Relaxed structures from a DFT study of the step O-H* + O-HfCl3* → (O)2HfCl2* + HCl (earlier: HfCl4 binds at O-H and loses Cl as HCl) on hydroxylated α-Al2O3(0001), with 15.3 bridging OH per nm²

They can include metastable forms, forms that only their symmetry keeps from distorting, and reference structures, such as a clean host or a free molecule. Many lattices were held, and may come from another functional. Learned potentials proposed many of the starting structures, and made any amorphous part.

A slab (49 Al, 2 Cl, 19 H, 1 Hf and 84 O atoms), relaxed in r2SCAN+rVV10 with the first 35 atoms held:
155
Lattice="12.5758 0 0 -6.2879 10.891 0 0 0 20" pbc="T T F"
Al 0.001 0 4.75
Al 8.085 1.556 4.75
Al 3.594 3.112 4.75
Al -0.897 4.668 4.75
Al 7.187 6.224 4.75
Al 2.696 7.78 4.75
Al -1.796 9.335 4.75
O 11.002 0.59 4.887
O 1.299 1.069 4.887
O 3.871 1.453 4.887
O 6.511 2.146 4.887
O 9.383 2.625 4.887
O -0.621 3.009 4.887
O 2.019 3.702 4.887
O 4.892 4.181 4.887
O 7.464 4.565 4.887
O -2.472 5.258 4.887
O 0.401 5.737 4.887
O 2.972 6.121 4.887
O 5.612 6.814 4.887
O -4.091 7.293 4.887
O -1.519 7.677 4.887
O 1.121 8.369 4.887
O 3.994 8.848 4.887
O 6.565 9.233 4.887
O -3.37 9.925 4.887
O -0.498 10.404 4.887
O 2.074 10.788 4.887
Al 5.39 1.038 5.752
Al 0.899 2.594 5.752
Al 8.984 4.149 5.752
Al 4.492 5.705 5.752
Al 0.001 7.261 5.752
Al -4.49 8.817 5.752
Al 3.594 10.373 5.752
Al 2.698 0.518 6.027
Al 10.78 2.075 6.028
Al 6.288 3.631 6.029
Al 1.798 5.189 6.03
Al -2.695 6.744 6.027
Al 5.389 8.297 6.033
Al 0.9 9.853 6.031
O 4.279 0.064 7.024
O 6.793 0.559 7.025
O 9.607 0.934 7.034
O -0.216 1.619 7.033
O 2.293 2.111 7.025
O 5.107 2.487 7.025
O 7.868 3.18 7.028
O 10.38 3.672 7.026
O 0.611 4.042 7.024
O 3.378 4.733 7.025
O 5.888 5.224 7.029
O 8.695 5.6 7.029
O -1.118 6.292 7.022
O 1.398 6.781 7.029
O 4.207 7.156 7.03
O 6.97 7.847 7.03
O -3.093 8.334 7.025
O -0.284 8.709 7.025
O 2.485 9.404 7.03
O 4.994 9.9 7.037
O -4.77 10.266 7.028
Al 8.087 1.556 7.896
Al 3.591 3.112 7.888
Al -0.9 4.674 7.882
Al 7.18 6.224 7.901
Al 2.697 7.779 7.912
Al -1.795 9.333 7.898
Al -6.276 10.889 7.896
Al 5.396 1.032 8.357
Al 0.903 2.592 8.36
Al 8.969 4.159 8.354
Al 4.483 5.699 8.37
Al 0.001 7.268 8.36
Al -4.486 8.812 8.359
Al 3.6 10.371 8.365
O 8.378 0.132 9.215
O 1.106 0.953 9.221
O 3.867 1.66 9.191
O 6.698 2.033 9.214
O 9.192 2.526 9.201
O -0.63 3.212 9.207
O 2.199 3.6 9.2
O 4.701 4.064 9.218
O 7.458 4.788 9.221
O -2.299 5.148 9.214
O 0.191 5.627 9.198
O 2.974 6.334 9.221
O 5.795 6.699 9.212
O 8.297 7.185 9.218
O -1.518 7.888 9.218
O 1.313 8.271 9.199
O 3.815 8.743 9.218
O 6.563 9.45 9.209
O -3.173 9.803 9.202
O -0.668 10.291 9.202
O 11.194 0.489 9.26
Al 2.718 0.498 10.149
Al 10.754 2.093 10.099
Al -2.705 6.744 10.144
Al 5.383 8.288 10.149
Al 0.92 9.857 10.137
Al 6.286 3.623 10.162
Al 1.773 5.211 10.152
Al 3.594 3.072 10.428
Al -0.917 4.673 10.433
Al 8.066 1.576 10.463
Al 7.143 6.231 10.466
Al 2.676 7.788 10.493
Al -1.782 9.342 10.461
Al -6.262 10.878 10.456
O 2.45 1.954 11.319
O 5.115 2.638 11.302
O -2.029 3.537 11.327
O 0.575 4.299 11.346
O 1.58 6.654 11.34
O 4.222 7.324 11.311
O -0.241 8.884 11.317
O -4.734 10.389 11.301
O 6.959 0.448 11.354
H 4.793 0.609 11.441
O 9.629 1.147 11.357
O 7.674 3.095 11.371
H 8.41 3.729 11.404
O 3.047 4.503 11.407
O 6.022 5.101 11.359
O 8.676 5.795 11.369
O -1.305 6.195 11.35
O 6.765 7.763 11.37
O -2.927 8.224 11.357
H 7.515 8.385 11.374
O 2.286 9.329 11.365
O 5.169 9.798 11.378
H 3.049 9.927 11.418
O -2.209 10.848 11.355
O -0.268 1.53 11.475
H 0.668 6.958 11.46
H 3.723 5.121 11.722
H 7.336 0.172 12.194
H 11.754 1.287 12.233
H 9.615 1.566 12.224
H 5.182 2.812 12.243
H -1.754 3.357 12.239
H 6.381 4.823 12.206
H -1.599 5.967 12.235
H 8.665 6.221 12.229
H 4.338 7.504 12.244
H -2.546 8.041 12.219
H -0.098 9.178 12.218
H 5.552 9.459 12.193
H -4.442 10.59 12.192
Hf 1.276 2.945 12.48
Cl -0.629 2.648 14.099
Cl 2.753 3.332 14.34

A slab (49 Al, 2 Cl, 19 H, 1 Hf and 84 O atoms), relaxed in rev-vdW-DF2 with the first 35 atoms held:
155
Lattice="12.5758 0 0 -6.2879 10.891 0 0 0 20" pbc="T T F"
Al 0.001 0 4.75
Al 8.085 1.556 4.75
Al 3.594 3.112 4.75
Al -0.897 4.668 4.75
Al 7.187 6.224 4.75
Al 2.696 7.78 4.75
Al -1.796 9.335 4.75
O 11.002 0.59 4.887
O 1.299 1.069 4.887
O 3.871 1.453 4.887
O 6.511 2.146 4.887
O 9.383 2.625 4.887
O -0.621 3.009 4.887
O 2.019 3.702 4.887
O 4.892 4.181 4.887
O 7.464 4.565 4.887
O -2.472 5.258 4.887
O 0.401 5.737 4.887
O 2.972 6.121 4.887
O 5.612 6.814 4.887
O -4.091 7.293 4.887
O -1.519 7.677 4.887
O 1.121 8.369 4.887
O 3.994 8.848 4.887
O 6.565 9.233 4.887
O -3.37 9.925 4.887
O -0.498 10.404 4.887
O 2.074 10.788 4.887
Al 5.39 1.038 5.752
Al 0.899 2.594 5.752
Al 8.984 4.149 5.752
Al 4.492 5.705 5.752
Al 0.001 7.261 5.752
Al -4.49 8.817 5.752
Al 3.594 10.373 5.752
Al 2.698 0.518 6.05
Al -2.695 6.744 6.049
Al 10.78 2.075 6.051
Al 6.288 3.631 6.051
Al 1.797 5.189 6.052
Al 5.389 8.297 6.055
Al 0.9 9.853 6.053
O 4.277 0.065 7.045
O 6.793 0.557 7.047
O 2.293 2.109 7.048
O 5.109 2.488 7.046
O 10.38 3.67 7.048
O 0.613 4.043 7.046
O 3.376 4.734 7.047
O -1.12 6.293 7.044
O -3.093 8.332 7.047
O -0.283 8.711 7.047
O -4.769 10.268 7.05
O 9.608 0.935 7.056
O -0.219 1.62 7.056
O 7.866 3.18 7.05
O 5.888 5.222 7.051
O 8.697 5.602 7.051
O 1.399 6.779 7.051
O 4.209 7.157 7.052
O 6.969 7.848 7.053
O 2.483 9.405 7.052
O 4.995 9.898 7.059
Al 8.087 1.556 7.928
Al 3.591 3.112 7.919
Al -0.899 4.674 7.914
Al 7.18 6.224 7.933
Al 2.697 7.779 7.944
Al -1.795 9.333 7.929
Al -6.276 10.889 7.929
Al 5.396 1.032 8.388
Al 0.903 2.592 8.393
Al 8.969 4.159 8.386
Al 4.483 5.699 8.401
Al 0.002 7.268 8.391
Al -4.486 8.812 8.391
Al 3.599 10.37 8.397
O 3.865 1.659 9.233
O 9.194 2.525 9.246
O 2.198 3.603 9.244
O 0.192 5.627 9.241
O 1.313 8.274 9.241
O -3.173 9.805 9.246
O -0.666 10.291 9.246
O 8.376 0.131 9.258
O 11.193 0.489 9.305
O 1.108 0.954 9.267
O 6.697 2.035 9.257
O -0.631 3.211 9.253
O 4.704 4.063 9.261
O 7.457 4.786 9.265
O -2.3 5.15 9.259
O 2.973 6.334 9.265
O 5.794 6.701 9.256
O 8.298 7.184 9.263
O -1.519 7.887 9.263
O 3.817 8.743 9.263
O 6.562 9.449 9.255
Al 2.719 0.498 10.202
Al 10.755 2.091 10.159
Al 6.286 3.622 10.216
Al 1.774 5.213 10.208
Al -2.705 6.743 10.199
Al 5.383 8.288 10.204
Al 0.922 9.858 10.191
Al 8.065 1.577 10.522
Al 3.593 3.074 10.485
Al -0.917 4.672 10.49
Al 7.141 6.231 10.526
Al -1.781 9.343 10.52
Al -6.262 10.878 10.517
Al 2.675 7.79 10.555
O 6.945 0.449 11.423
O 9.63 1.132 11.427
O 2.442 1.955 11.389
O 5.118 2.621 11.367
O 7.68 3.103 11.442
O -2.041 3.54 11.398
O 0.578 4.293 11.414
O 6.008 5.102 11.43
O 8.679 5.78 11.438
O -1.295 6.204 11.419
O 1.569 6.658 11.409
O 4.224 7.306 11.379
O 6.772 7.771 11.441
O -2.94 8.227 11.426
H 7.53 8.401 11.445
O -0.236 8.869 11.384
O 2.294 9.339 11.435
O 5.156 9.798 11.45
O -4.731 10.374 11.37
O -2.203 10.855 11.425
H 4.809 0.625 11.507
O -0.268 1.533 11.55
H 8.428 3.742 11.474
O 3.058 4.514 11.475
H 0.645 6.97 11.52
H 3.068 9.943 11.487
H 3.75 5.142 11.772
H 7.337 0.166 12.266
H 11.751 1.284 12.318
H 9.612 1.559 12.302
H 5.182 2.812 12.316
H -1.751 3.356 12.317
H 6.383 4.816 12.28
H -1.597 5.966 12.31
H 8.662 6.217 12.305
H 4.337 7.505 12.32
H -2.549 8.042 12.295
H -0.093 9.176 12.292
H 5.554 9.451 12.267
H -4.436 10.6 12.265
Hf 1.282 2.951 12.571
Cl -0.643 2.645 14.181
Cl 2.763 3.354 14.432

A slab (49 Al, 2 Cl, 19 H, 1 Hf and 84 O atoms), relaxed in PBEsol with the first 35 atoms held:
155
Lattice="12.5758 0 0 -6.2879 10.891 0 0 0 20" pbc="T T F"
Al 0.001 0 4.75
Al 8.085 1.556 4.75
Al 3.594 3.112 4.75
Al -0.897 4.668 4.75
Al 7.187 6.224 4.75
Al 2.696 7.78 4.75
Al -1.796 9.335 4.75
O 11.002 0.59 4.887
O 1.299 1.069 4.887
O 3.871 1.453 4.887
O 6.511 2.146 4.887
O 9.383 2.625 4.887
O -0.621 3.009 4.887
O 2.019 3.702 4.887
O 4.892 4.181 4.887
O 7.464 4.565 4.887
O -2.472 5.258 4.887
O 0.401 5.737 4.887
O 2.972 6.121 4.887
O 5.612 6.814 4.887
O -4.091 7.293 4.887
O -1.519 7.677 4.887
O 1.121 8.369 4.887
O 3.994 8.848 4.887
O 6.565 9.233 4.887
O -3.37 9.925 4.887
O -0.498 10.404 4.887
O 2.074 10.788 4.887
Al 5.39 1.038 5.752
Al 0.899 2.594 5.752
Al 8.984 4.149 5.752
Al 4.492 5.705 5.752
Al 0.001 7.261 5.752
Al -4.49 8.817 5.752
Al 3.594 10.373 5.752
Al 2.698 0.518 6.04
Al 10.781 2.075 6.041
Al 6.288 3.631 6.042
Al 1.797 5.189 6.043
Al -2.695 6.743 6.04
Al 5.389 8.297 6.046
Al 0.9 9.853 6.043
O 4.278 0.066 7.035
O 6.792 0.558 7.036
O 9.609 0.934 7.045
O -0.218 1.621 7.046
O 2.292 2.109 7.038
O 5.109 2.488 7.037
O 7.867 3.181 7.04
O 10.379 3.67 7.037
O 0.613 4.042 7.036
O 3.376 4.735 7.037
O 5.887 5.222 7.041
O 8.698 5.601 7.04
O -1.119 6.293 7.034
O 1.397 6.779 7.041
O 4.21 7.155 7.042
O 6.969 7.848 7.042
O -3.093 8.332 7.036
O -0.282 8.71 7.035
O 2.484 9.406 7.04
O 4.994 9.898 7.048
O -4.768 10.266 7.039
Al 8.088 1.555 7.912
Al 3.59 3.112 7.906
Al -0.899 4.673 7.898
Al 7.181 6.223 7.917
Al 2.697 7.779 7.928
Al -1.794 9.333 7.913
Al -6.276 10.889 7.912
Al 5.394 1.033 8.371
Al 0.903 2.592 8.378
Al 8.969 4.158 8.369
Al 4.481 5.698 8.385
Al 0.003 7.267 8.376
Al -4.486 8.812 8.373
Al 3.6 10.371 8.38
O 8.379 0.133 9.236
O 1.107 0.952 9.246
O 3.864 1.661 9.214
O 6.698 2.032 9.238
O 9.192 2.526 9.225
O -0.631 3.212 9.232
O 2.198 3.602 9.226
O 4.702 4.063 9.241
O 7.459 4.789 9.243
O -2.302 5.148 9.238
O 0.19 5.626 9.224
O 2.973 6.335 9.245
O 5.794 6.698 9.236
O 8.296 7.186 9.241
O -1.515 7.888 9.242
O 1.314 8.274 9.218
O 3.815 8.743 9.239
O 6.562 9.449 9.23
O -3.171 9.802 9.224
O -0.666 10.292 9.222
O 11.195 0.488 9.285
Al 10.753 2.092 10.131
Al 2.718 0.497 10.174
Al 6.285 3.623 10.186
Al 1.775 5.214 10.19
Al -2.706 6.745 10.17
Al 5.38 8.286 10.174
Al 0.922 9.859 10.16
Al 8.064 1.577 10.497
Al 3.59 3.075 10.465
Al -0.918 4.672 10.463
Al 7.139 6.232 10.499
Al 2.673 7.789 10.526
Al -1.78 9.346 10.491
Al -6.262 10.873 10.489
O 5.12 2.616 11.335
O 4.223 7.307 11.347
O -4.729 10.365 11.334
O 6.962 0.44 11.403
O 9.632 1.138 11.397
O 2.44 1.952 11.364
O 7.679 3.105 11.411
O -2.037 3.536 11.371
H 8.433 3.74 11.433
O 0.579 4.298 11.388
O 3.061 4.516 11.446
O 6.018 5.095 11.404
O 8.673 5.799 11.42
O -1.311 6.194 11.401
O 1.568 6.66 11.377
O 6.769 7.775 11.408
O -2.92 8.221 11.407
H 7.524 8.415 11.398
O -0.235 8.874 11.355
O 2.296 9.34 11.403
O 5.162 9.791 11.419
H 3.079 9.938 11.44
O -2.206 10.858 11.389
H 4.798 0.641 11.465
O -0.266 1.525 11.517
H 0.646 6.979 11.489
H 3.76 5.149 11.723
H 7.42 0.116 12.199
H 6.448 4.78 12.218
H -1.682 5.9 12.249
H 8.639 6.317 12.242
H -2.44 7.993 12.221
H -0.1 9.23 12.246
H 5.598 9.415 12.205
H -4.415 10.598 12.221
H 11.743 1.297 12.288
H 9.619 1.594 12.257
H 5.189 2.829 12.278
H -1.727 3.338 12.286
H 4.332 7.533 12.281
Hf 1.249 2.93 12.522
Cl -0.701 2.634 14.095
Cl 2.648 3.327 14.42
